Relaxed structures: amorphous Ga19Ge17Se64

A learned potential made each cell by melting and quenching, and DFT then relaxed it at 0 K.

A cell of the glass, with its volume free (Ga18Ge17Se63), relaxed in r2SCAN+rVV10:
98
Lattice="14.2131 0 0 0 14.2131 0 0 0 14.2131" pbc="T T T"
Se 1.961 12.613 0.088
Se 1.651 1.992 0.188
Se 10.955 10.844 0.626
Ge 6.249 13.809 0.636
Ge 5.272 9.988 0.818
Se 4.844 3.785 1.198
Ga 7.138 3.138 1.317
Se 7.483 9.215 1.27
Ge 8.709 11.272 1.294
Se 12.803 3.889 1.371
Se 12.929 0.035 1.534
Ge 1.185 0.1 1.545
Ga 14.025 8.58 1.569
Ge 10.644 2.999 1.707
Se 8.925 4.816 1.907
Se 11.813 7.716 1.867
Se 4.907 12.221 1.939
Se 3.712 8.684 1.959
Se 7.487 0.934 2.154
Se 1.031 6.493 2.248
Ga 12.391 11.85 2.217
Se 0.345 10.812 2.556
Ge 12.966 5.844 2.706
Se 8.696 12.196 3.458
Se 2.189 13.985 3.619
Ge 12.199 0.524 3.835
Se 10.238 1.868 3.788
Se 6.07 6.194 3.835
Ga 6.385 11.941 3.902
Ge 8.367 5.951 4.139
Se 2.322 3.72 4.174
Se 9.478 8.015 4.382
Se 11.849 12.439 4.564
Se 5.607 2.399 4.661
Ga 1.11 5.855 4.723
Se 5.726 9.832 4.905
Ga 13.937 10.983 4.942
Ga 1.358 1.517 5.009
Se 12.987 5.443 5.03
Se 12.874 8.919 5.437
Se 13.292 1.732 5.459
Ga 6.269 4.608 5.648
Se 5.362 13.274 5.695
Se 2.448 7.464 5.772
Ga 7.787 8.914 5.82
Se 8.646 4.485 5.953
Ge 3.723 3.065 6.062
Ga 6.726 1.012 6.361
Se 1.468 11.029 6.531
Se 9.024 0.35 6.651
Ge 0.677 8.748 6.699
Ga 6.026 11.316 6.949
Se 2.518 1.39 7.105
Se 8.476 10.921 7.103
Se 4.577 4.801 7.327
Se 6.713 7.409 7.415
Se 11.89 3.596 8.143
Se 10.659 7.178 8.091
Se 12.227 10.839 8.332
Se 6.388 2.013 8.504
Se 4.488 10.731 8.603
Se 13.214 0.078 8.697
Se 0.269 7.584 8.709
Ge 8.208 0.537 8.874
Ga 8.468 7.311 9.074
Ga 12.384 8.594 9.138
Ga 5.615 8.775 9.183
Ga 10.781 5.166 9.519
Ga 8.412 11.093 9.58
Ge 11.902 1.828 9.661
Se 6.897 12.949 9.715
Se 8.326 4.947 9.778
Se 3.669 7.584 9.853
Se 9.767 1.273 10.558
Se 7.616 8.977 10.642
Ge 12.094 11.185 10.643
Se 2.296 0.324 10.799
Ge 14.132 0.057 10.88
Se 4.229 3.798 11.195
Se 9.964 11.986 11.179
Se 12.009 8.96 11.506
Ge 4.114 6.152 11.583
Se 13.136 2.066 11.701
Se 11.812 5.34 11.679
Se 13.736 12.228 12.01
Ga 8.253 5.239 12.16
Se 4.447 10.015 12.838
Se 5.121 0.494 12.933
Se 6.207 6.405 12.939
Se 10.169 6.367 12.975
Ge 2.753 0.3 13.11
Se 7.671 2.986 13.068
Ge 5.48 4.017 13.184
Se 2.55 6.263 13.274
Se 0.473 9.29 13.619
Se 7.827 12.527 13.669
Ga 2.767 8.589 13.916
Se 10.365 1.819 14.001

A cell of the glass, with its volume free (Ga20Ge17Se65), relaxed in r2SCAN+rVV10:
102
Lattice="14.1764 0 0 0 14.1764 0 0 0 14.1764" pbc="T T T"
Se 2.013 6.019 0.192
Ga 0.253 4.496 0.495
Se 8.884 3.438 0.551
Se 5.204 1.94 0.782
Ge 6.345 8.005 0.953
Se 7.648 10.145 0.991
Se 0.718 10.472 1.342
Se 4.461 12.22 1.295
Se 11.376 8.675 1.404
Ga 13.659 12.522 1.479
Se 10.537 2.115 1.583
Se 8.061 6.647 1.908
Se 12.727 5.199 2.106
Ga 5.531 0.041 2.245
Ga 2.747 5.133 2.214
Se 1.47 2.995 2.32
Ge 9.197 8.664 2.262
Se 4.626 8.699 2.405
Se 11.406 12.389 2.389
Ga 2.395 11.637 2.498
Se 7.865 13.978 2.558
Ga 5.877 10.744 2.674
Se 4.993 4.734 2.847
Ge 11.611 10.204 3.237
Se 0.961 13.423 3.387
Ge 13.684 3.632 3.537
Se 12.869 1.4 3.747
Se 2.259 6.95 4.006
Se 9.602 9.572 4.398
Se 4.623 0.463 4.475
Ge 4.464 6.063 4.711
Ga 7.02 13.779 4.743
Se 2.754 10.712 4.758
Se 13.261 9.816 4.881
Se 6.362 11.357 4.988
Se 9.869 2.826 5.123
Ge 0.529 11.704 5.062
Se 6.318 7.496 5.174
Se 10.754 12.982 5.272
Ge 11.388 1.132 5.574
Ga 4.241 12.493 5.638
Se 13.784 4.502 5.799
Se 6.601 3.873 5.884
Ge 1.575 6.019 6.146
Se 1.981 1.358 6.302
Se 3.605 4.927 6.651
Ge 7.343 6.001 6.701
Se 9.671 6.228 6.686
Ge 8.253 2.442 6.815
Se 7.65 0.185 6.946
Se 4.138 9.108 7.337
Se 0.62 12.182 7.343
Ga 0.363 2.631 7.414
Se 0.598 7.568 7.529
Se 10.686 12 7.487
Se 8.026 9.611 7.737
Se 12.355 1.329 7.788
Se 4.089 12.73 8.006
Ga 12.754 13.056 8.153
Ge 3.004 0.655 8.331
Se 4.684 2.332 8.791
Ga 9.74 5.093 8.777
Ga 5.991 8.907 8.761
Ga 2.491 8.403 8.866
Se 8.698 2.969 9.026
Se 6.458 6.367 8.989
Se 1.104 4.121 9.092
Se 11.79 8.673 9.172
Se 12.011 4.79 9.465
Ga 9.324 8.769 9.501
Se 1.275 10.199 9.92
Ga 9.804 12.485 9.878
Se 1.365 0.342 10.091
Se 7.896 13.839 10.255
Se 8.493 6.548 10.41
Se 3.462 6.741 10.38
Se 12.196 12.799 10.507
Ga 12.291 6.895 10.788
Ga 1.234 2.618 10.895
Se 5.771 9.911 10.923
Ga 11.893 10.363 10.957
Ge 4.913 2.065 11.09
Se 9.455 10.454 11.277
Se 0.344 6.747 11.526
Se 10.742 1.747 11.804
Ga 11.496 4.098 11.787
Se 6.674 3.482 11.852
Ge 4.336 8.323 11.881
Ge 0.84 9.038 11.891
Se 4.88 14.047 11.891
Ge 8.708 0.384 12.346
Se 3.11 3.1 12.361
Se 10.672 6.247 12.499
Se 13.649 3.232 12.696
Se 13.101 9.964 12.92
Se 5.753 6.842 13.215
Se 2.744 9.349 13.319
Ge 3.31 0.801 13.59
Ge 7.316 2.034 13.621
Se 9.912 13.031 13.616
Ga 11.448 0.752 13.975
Se 13.735 0.078 14.078

A cell of the glass, with its volume free (Ga18Ge17Se63), relaxed in r2SCAN+rVV10:
98
Lattice="13.968 0 0 0 13.968 0 0 0 13.968" pbc="T T T"
Ga 10.039 11.8 0.3
Se 5.483 4.931 0.502
Se 6.557 1.603 0.728
Se 3.933 8.629 0.827
Ge 9.257 8.408 0.928
Ge 11.366 6.187 0.953
Ge 5.925 7.175 0.993
Ge 6.098 13.232 0.958
Se 12.318 11.461 1.117
Se 13.068 1.766 1.293
Ge 1.05 6.908 1.683
Se 8.556 10.514 1.688
Se 3.082 2.224 1.801
Se 13.398 5.234 1.767
Se 9.393 3.139 2.032
Se 0.385 9.089 2.095
Se 4.086 12.746 2.089
Ga 12.916 13.539 2.235
Ga 4.191 4.282 2.37
Se 9.759 6.792 2.62
Se 7.957 13.313 2.762
Ge 11.412 2.155 2.91
Ge 6.681 1.477 3.165
Ge 3.968 8.093 3.205
Ge 4.279 0.843 3.327
Se 2.639 6.057 3.34
Se 6.284 7.638 3.326
Se 1.053 12.956 3.268
Se 11.178 0.036 3.908
Se 8.395 2.805 4.144
Se 1.115 3.18 4.28
Se 5.233 4.04 4.49
Ga 0.615 9.048 4.485
Se 11.566 3.882 4.55
Ga 1.11 0.745 4.837
Se 2.991 9.387 4.888
Ge 7.683 12.242 4.976
Se 5.544 11.346 5.214
Se 13.544 6.96 5.32
Se 8.973 10.191 5.416
Ga 3.207 3.31 5.51
Se 3.498 0.79 5.634
Se 13.613 10.886 5.619
Ga 13.285 3.1 6.029
Ge 11.179 7.816 6.235
Se 7.592 0.084 6.515
Se 13.591 0.84 6.67
Se 8.036 5.759 6.928
Ga 6.828 10.132 6.878
Ga 1.011 6.235 7.121
Se 3.113 4.962 7.32
Se 5.476 8.222 7.357
Se 10.236 2.475 7.497
Se 10.316 5.71 7.521
Se 11.298 12.69 7.534
Ga 9.911 10.794 7.677
Ge 9.59 0.268 7.813
Ga 13.807 9.937 7.8
Se 13.522 4.487 8.041
Se 5.939 2.641 8.059
Ge 3.235 10.018 8.167
Se 11.597 9.089 8.419
Se 1.381 8.194 8.573
Ge 6.981 7.002 8.753
Se 7.849 11.068 8.812
Se 1.114 11.744 8.892
Se 2.221 1.362 8.988
Ga 1.703 3.67 8.97
Se 5.118 13.078 9.319
Ge 4.533 1.445 9.554
Ga 10.247 2.529 9.897
Ga 9.994 6.132 10.009
Se 8.651 8.077 10
Ga 6.423 3.808 10.121
Se 8.957 0.391 10.172
Se 5.462 5.984 10.229
Se 12.196 6.579 10.716
Se 12.429 2.498 10.804
Se 2.213 5.119 10.796
Se 3.858 9.896 10.791
Se 8.765 4.17 10.885
Ge 1.689 11.022 11.096
Ge 4.575 12.198 11.444
Se 12.986 13.402 11.539
Se 5.169 2.345 11.625
Ga 10.603 13.328 11.683
Ga 12.48 4.578 11.931
Se 10.332 10.858 11.977
Se 0.268 9.556 12.171
Se 2.502 12.889 12.357
Ga 12.691 11.325 12.621
Se 0.943 4.581 12.756
Se 6.426 11.89 12.974
Se 7.576 7.656 13.363
Se 10.77 4.327 13.639
Se 2.153 6.667 13.582
Se 11.259 8.18 13.633
Se 9.68 0.117 13.778

A cell of the glass, with its volume free (Ga20Ge17Se65), relaxed in r2SCAN+rVV10:
102
Lattice="14.1958 0 0 0 14.1958 0 0 0 14.1958" pbc="T T T"
Se 3.069 14.125 0.132
Se 13.242 0.894 0.195
Se 2.546 7.561 0.23
Se 13.007 5.051 0.418
Ge 4.677 8.754 0.387
Se 9.228 6.516 0.474
Se 2.193 3.607 0.58
Ge 10.626 4.597 0.576
Se 7.701 2.2 0.749
Ga 12.294 9.723 1.105
Se 3.84 10.866 1.131
Se 9.897 10.286 1.522
Se 13.815 11.514 1.559
Se 10.12 13.869 2.053
Ga 9.925 7.943 2.223
Se 5.868 8.161 2.354
Se 13.609 0.749 2.547
Se 6.262 13.11 2.531
Ge 12.693 5.592 2.668
Se 4.621 1.861 2.834
Ge 6.813 2.772 2.862
Se 10.679 4.192 3.011
Se 12.289 7.95 3.031
Se 6.981 5.126 3.131
Ga 4.299 9.714 3.178
Se 3.267 5.284 3.341
Ge 8.285 13.878 3.484
Ga 12.557 2.646 3.817
Ga 11.741 13.658 3.834
Se 2.087 8.767 3.903
Ga 9.82 10.672 4.02
Se 14.038 4.509 4.227
Se 8.752 8.432 4.289
Se 1.824 12.738 4.296
Ge 3.763 3.287 4.491
Se 8.164 1.808 4.55
Se 11.891 11.478 4.836
Ga 5.828 12.638 4.86
Ga 3.179 6.924 5.016
Se 8.336 12.317 5.333
Se 1.847 2.196 5.367
Se 4.795 10.531 5.413
Se 11.935 1.161 5.524
Ge 6.677 5.231 5.466
Ga 2.293 10.693 5.455
Se 5.458 7.333 6.04
Ge 2.57 14.175 6.02
Se 5.286 3.529 6.315
Se 12.044 7.192 6.331
Ga 9.622 7.472 6.376
Se 4.879 14.077 6.567
Se 8.541 5.338 6.847
Se 2.128 6.128 7.118
Se 0.828 10.317 7.266
Se 8.834 9.314 7.628
Se 1.032 13.893 7.82
Ge 4.344 6.605 8.106
Se 13.419 4.089 8.224
Ga 1.577 8.337 8.234
Ge 12.26 6.16 8.407
Se 9.906 2.594 8.536
Se 2.971 2.896 8.556
Se 6.748 0.908 9.315
Se 5.779 5.206 9.402
Se 3.694 8.416 9.413
Se 6.243 11.108 9.415
Ge 3.663 11.559 9.363
Se 9.57 12.626 9.449
Ga 10.011 8.603 9.501
Ga 2.095 0.925 9.585
Ge 11.958 2.792 9.622
Se 12.418 9.617 9.598
Se 10.364 6.242 9.746
Se 12.788 0.573 9.842
Se 13.827 7.697 9.786
Ge 7.379 13.035 10.306
Ga 8.479 2.136 10.371
Ge 3.97 3.951 10.377
Se 3.871 13.796 10.499
Ga 10.933 13.822 11.008
Se 2.421 5.374 11.424
Se 9.216 9.551 11.524
Se 0.937 1.77 11.555
Se 8.104 4.242 11.639
Se 12.215 3.909 11.667
Se 3.4 10.606 11.83
Se 0.372 12.322 11.811
Ga 5.833 10.766 11.887
Se 4.847 2.319 11.981
Ga 11.529 9.919 11.963
Se 9.466 1.032 12.342
Ga 2.637 12.834 12.364
Se 6.928 12.776 12.608
Ga 10.18 3.335 12.707
Se 6.296 8.641 12.851
Se 11.228 12.209 12.88
Ge 2.666 1.933 13.174
Ga 6.5 3.551 13.376
Se 12.708 8.48 13.356
Ge 3.266 5.452 13.658
Ge 13.407 12.746 13.791
Se 5.545 5.531 14.178

A cell of the glass, with its volume free (Ga18Ge17Se63), relaxed in r2SCAN+rVV10:
98
Lattice="14.1056 0 0 0 14.1056 0 0 0 14.1056" pbc="T T T"
Se 6.115 4.259 0.02
Se 12.835 9.749 0.186
Ge 4.56 10.178 0.17
Ga 4.832 6.273 0.44
Se 0.046 6.353 0.377
Ge 10.423 0.932 0.479
Se 8.125 1.38 0.534
Ga 1.854 12.013 0.54
Ga 1.539 4.578 0.835
Se 6.101 8.352 0.89
Se 2.327 9.455 0.908
Se 4.19 12.278 1.156
Ga 12.54 11.818 1.361
Se 7.749 11.749 1.561
Se 4.008 1.492 1.728
Ge 12.467 2.895 1.712
Se 9.715 8.146 1.969
Se 0.323 13.068 1.986
Se 0.673 2.787 2.164
Se 3.348 5.575 2.251
Se 11.8 4.966 2.643
Se 11.198 1.148 2.712
Se 9.472 4.503 2.845
Ga 9.106 10.321 2.87
Ga 4.118 3.393 3.089
Se 11.211 11.498 3.41
Ge 8.956 6.701 3.602
Se 6.614 6.885 3.894
Se 6.499 3.273 4.025
Se 5.811 13.644 4.353
Se 12.338 7.636 4.453
Se 3.996 10.386 4.592
Se 7.833 9.972 4.905
Ga 12.419 9.996 4.92
Se 3.088 2.516 5.075
Se 0.404 11.071 5.131
Se 13.854 0.789 5.217
Se 1.96 7.406 5.238
Ge 5.24 1.626 5.319
Ge 6.478 5.231 5.572
Se 9.043 13.604 5.674
Se 10.188 6.451 5.845
Ge 2.128 9.647 5.871
Ge 4.587 12.268 5.882
Se 10.677 2.675 6.154
Se 0.46 4.474 6.181
Ga 13.915 6.998 6.181
Ge 8.922 11.357 6.406
Se 2.723 13.557 6.549
Ga 13.014 2.617 6.56
Se 4.469 5.501 6.729
Se 12.801 13.486 6.732
Se 11.11 10.492 7.04
Ge 10.674 0.516 7.059
Se 8.252 5.298 7.081
Se 6.125 1.735 7.569
Ga 10.861 8.12 7.625
Ge 5.565 11.468 8.044
Se 2.461 9.881 8.231
Ga 4 0.404 8.295
Ga 4.921 3.771 8.317
Se 13.081 7.607 8.284
Se 4.711 9.248 8.34
Ge 1.032 3.845 8.475
Se 7.897 11.215 8.521
Se 13.524 2.24 8.925
Se 3.009 2.52 9.176
Se 10.551 4.345 9.155
Se 10.355 0.291 9.402
Se 9.284 8.007 9.49
Se 1.592 5.8 9.647
Se 4.765 12.866 9.789
Se 5.424 5.199 10.281
Se 12.051 11.023 10.644
Se 7.781 2.318 10.728
Ge 10.297 2.417 10.679
Ge 10.211 6.056 10.726
Ga 10.819 9.069 11.233
Ga 3.158 5.015 11.285
Se 0.847 8.777 11.363
Se 8.109 12.76 11.616
Se 12.075 7.075 11.687
Ga 7.075 4.31 11.858
Se 4.949 0.952 12.108
Se 5.42 10.48 12.148
Ge 13.723 10.628 12.271
Ge 6.898 8.448 12.444
Se 1.19 12.363 12.361
Ga 7.278 0.656 12.523
Se 8.872 5.649 12.594
Se 3.623 7.057 12.57
Se 2.289 3.422 12.878
Se 9.212 9.406 13.06
Ge 1.498 7.861 13.411
Se 11.811 2.583 13.53
Ga 8.9 11.757 13.612
Se 11.119 12.906 13.705
Ga 4.393 2.494 13.767

A cell of the glass, with its volume free (Ga20Ge17Se65), relaxed in r2SCAN+rVV10:
102
Lattice="14.2498 0 0 0 14.2498 0 0 0 14.2498" pbc="T T T"
Se 8.855 13.754 0.061
Ga 6.706 0.514 0.232
Ga 12.498 4.617 0.162
Se 0.754 4.931 0.314
Ge 0.653 10.576 0.374
Se 11.681 2.393 0.594
Ga 4.841 3.504 0.61
Se 9.043 9.275 0.67
Se 12.417 10.318 0.736
Se 7.049 2.789 0.786
Ga 0.929 7.127 1.397
Se 1.528 0.981 1.565
Se 11.221 6.03 1.601
Se 4.909 13.663 1.559
Se 12.387 13.934 1.862
Se 6.878 6.306 1.973
Ga 1.349 3.411 2.079
Se 5.481 9.936 2.108
Ga 7.395 8.588 2.474
Se 1.075 11.212 2.629
Ge 13.01 11.813 2.729
Ga 3.683 1.125 2.787
Se 3.742 3.594 2.831
Se 2.924 7.167 2.753
Se 13.501 7.742 3.047
Ga 6.17 11.999 3.037
Se 8.557 12.283 3.056
Ge 13.986 0.874 3.194
Se 13.726 3.189 3.596
Ge 1.298 7.908 4.252
Se 8.799 8.628 4.376
Se 10.557 0.952 4.648
Se 11.761 11.187 4.645
Se 6.931 1.202 4.686
Ge 8.614 13.787 4.84
Se 5.269 7.438 5.016
Se 3.22 0.558 5.104
Se 0.083 13.964 5.215
Se 5.277 11.859 5.268
Se 2.005 9.805 5.521
Ga 12.03 13.396 5.56
Se 1.257 6.13 5.95
Ge 7.456 7.456 5.931
Ge 5.399 14.109 5.861
Ge 2.249 2.764 6.009
Se 8.131 5.165 6.243
Se 11.448 7.492 6.393
Ga 3.74 6.329 6.51
Se 4.39 3.985 6.76
Se 8.59 12.363 6.77
Ga 10.686 1.918 6.969
Se 11.893 3.922 6.993
Se 0.28 9.674 7.079
Ge 10.25 5.625 7.172
Se 7.822 8.995 7.689
Se 2.533 12.228 7.729
Se 11.805 14.105 7.931
Ge 1.047 7.592 7.972
Se 5.574 0.561 8.122
Se 8.64 1.773 8.178
Se 1.933 1.805 8.385
Ge 9.421 13.822 8.426
Se 3.337 7.588 8.482
Ga 11.763 7.788 8.759
Ge 3.385 14.164 8.763
Ga 3.567 3.637 9.021
Se 5.87 11.35 9.195
Se 11.238 10.059 9.267
Se 9.96 6.152 9.562
Se 13.819 6.867 9.626
Ga 8.026 7.718 9.695
Se 13.877 11.708 9.931
Ge 1.982 11.712 10.019
Se 5.574 3.449 10.317
Se 2.145 4.76 10.61
Se 9.245 12.832 10.625
Se 5.845 7.395 10.655
Ga 5.025 9.687 10.692
Se 2.626 9.665 10.908
Se 3.033 13.611 11.039
Ga 6.723 12.35 11.152
Se 13.07 0.772 11.298
Se 8.675 9.461 11.324
Se 9.563 2.534 11.521
Ga 11.1 9.651 11.613
Ge 3.959 4.058 11.895
Se 6.207 0.343 11.974
Se 12.465 4.52 12
Ga 13.444 12.783 12.042
Ga 8.67 0.489 12.164
Ge 11.713 2.328 12.481
Se 12.071 7.83 12.67
Se 8.678 5.7 12.804
Se 5.781 10.828 12.914
Ge 7.301 8.99 13.248
Se 11.48 11.66 13.194
Se 3.358 2.327 13.381
Se 1.088 12.538 13.461
Se 4.577 5.695 13.661
Se 1.419 8.571 13.784
Ge 6.837 6.614 13.897
Ga 10.197 7.168 14.04
